Relaxed point defects in FeCr17Si36 (P4/mmm)

Each is one defect in a periodic cell, named by the atoms that it adds and removes. Nearby atoms may have rearranged, and its site needn't be the most stable one. Unless it was free, the lattice is the bulk crystal's, which may come from another functional.

One interstitial H atom (Cr17FeHSi36, net moment 2 μB), relaxed in r2SCAN with the lattice free:
55
Lattice="0 0 7.4606 9.1855 0 0 0 9.2074 0" pbc="T T T"
Fe 0.003 9.206 0
Si 1.54 1.531 1.208
Si 4.596 1.539 1.214
Si 7.651 1.531 1.208
Si 1.534 4.602 1.21
Si 4.596 4.602 1.209
Si 7.657 4.602 1.21
Si 1.54 7.673 1.208
Si 4.596 7.665 1.214
Si 7.651 7.673 1.208
Si 0.003 3.047 2.486
Si 3.069 3.066 2.508
Si 6.123 3.066 2.508
Si 3.069 6.138 2.508
Si 6.123 6.138 2.508
Si 0.003 6.157 2.486
Si 0.003 9.206 2.523
Si 3.076 9.206 2.503
Si 6.116 9.206 2.503
Cr 1.531 1.526 3.726
Cr 4.596 1.536 3.725
Cr 7.66 1.526 3.726
Cr 1.533 4.602 3.72
Cr 4.596 4.602 3.726
Cr 7.659 4.602 3.72
Cr 1.531 7.678 3.726
Cr 4.596 7.669 3.725
Cr 7.66 7.678 3.726
H 0.003 4.602 4.474
Si 3.068 3.069 4.941
Si 6.124 3.069 4.941
Si 3.068 6.136 4.941
Si 6.124 6.136 4.941
Si 0.003 9.206 4.931
Si 3.08 9.206 4.94
Si 6.112 9.206 4.94
Si 0.003 2.919 4.985
Si 0.003 6.285 4.985
Si 4.596 1.539 6.239
Si 1.547 4.602 6.246
Si 4.596 4.602 6.244
Si 7.644 4.602 6.246
Si 4.596 7.666 6.239
Si 1.568 1.514 6.261
Si 7.624 1.514 6.261
Si 1.568 7.69 6.261
Si 7.624 7.69 6.261
Cr 0.003 3.079 7.446
Cr 0.003 6.125 7.446
Cr 3.066 3.068 7.457
Cr 6.126 3.068 7.457
Cr 3.066 6.136 7.457
Cr 6.126 6.136 7.457
Cr 3.089 9.206 7.459
Cr 6.103 9.206 7.459
